Relaxed crystal structures

Zn4InGaO7 (P63/mmc), relaxed in r2SCAN+rVV10:
{"group": "P6_3/mmc", "cell": {"a": 3.27, "c": 32.748}, "sites": [["Zn", "4e", 0, 0, 0.1713], ["Zn", "4f", "1/3", "2/3", 0.0928], ["In", "2a", 0, 0, 0], ["Ga", "2c", "1/3", "2/3", 0.25], ["O", "2b", 0, 0, 0.25], ["O", "4e", 0, 0, 0.1114], ["O", "4f", "1/3", "2/3", 0.0332], ["O", "4f", "1/3", "2/3", 0.19]]}

InGaO3 (P63/mmc), relaxed in r2SCAN+rVV10:
{"group": "P6_3/mmc", "cell": {"a": 3.313, "c": 12.013}, "sites": [["In", "2a", 0, 0, 0], ["Ga", "2c", "1/3", "2/3", 0.25], ["O", "2b", 0, 0, 0.25], ["O", "4f", "1/3", "2/3", 0.0875]]}

ZnIn2Ga2O7 (P63/mmc), relaxed in r2SCAN+rVV10:
{"group": "P6_3/mmc", "cell": {"a": 3.348, "c": 29.337}, "sites": [["Zn", "2b", 0, 0, 0.25], ["In", "4f", "1/3", "2/3", 0.1494], ["Ga", "4f", "1/3", "2/3", 0.5434], ["O", "2c", "1/3", "2/3", 0.25], ["O", "4e", 0, 0, 0.1751], ["O", "4f", "1/3", "2/3", 0.6044], ["O", "4f", "1/3", "2/3", 0.0291]]}

Ga2O3 (C2/m), relaxed in r2SCAN+rVV10:
{"group": "C2/m", "cell": {"a": 12.205, "b": 3.033, "c": 5.797, "beta": 103.82}, "sites": [["Ga", "4i", 0.0909, 0, 0.795], ["Ga", "4i", 0.3411, 0, 0.6858], ["O", "4i", 0.1655, 0, 0.1091], ["O", "4i", 0.4964, 0, 0.2555], ["O", "4i", 0.827, 0, 0.4375]]}

GaO (Imm2), relaxed in r2SCAN+rVV10:
{"group": "Imm2", "cell": {"a": 8.095, "b": 3.076, "c": 4.838}, "sites": [["Ga", "4c", 0.1493, 0, 0], ["O", "4c", 0.2458, 0, 0.3572]]}

GaO (P63/mmc), relaxed in r2SCAN+rVV10:
{"group": "P6_3/mmc", "cell": {"a": 3.077, "c": 12.354}, "sites": [["Ga", "4f", "1/3", "2/3", 0.1499], ["O", "4f", "1/3", "2/3", 0.5938]]}

GaO (Cmc21), relaxed in r2SCAN+rVV10:
{"group": "Cmc2_1", "cell": {"a": 8.408, "b": 5.669, "c": 5.111}, "sites": [["Ga", "8b", 0.1436, 0.1659, 0], ["O", "8b", 0.2259, 0.1115, 0.6622]]}
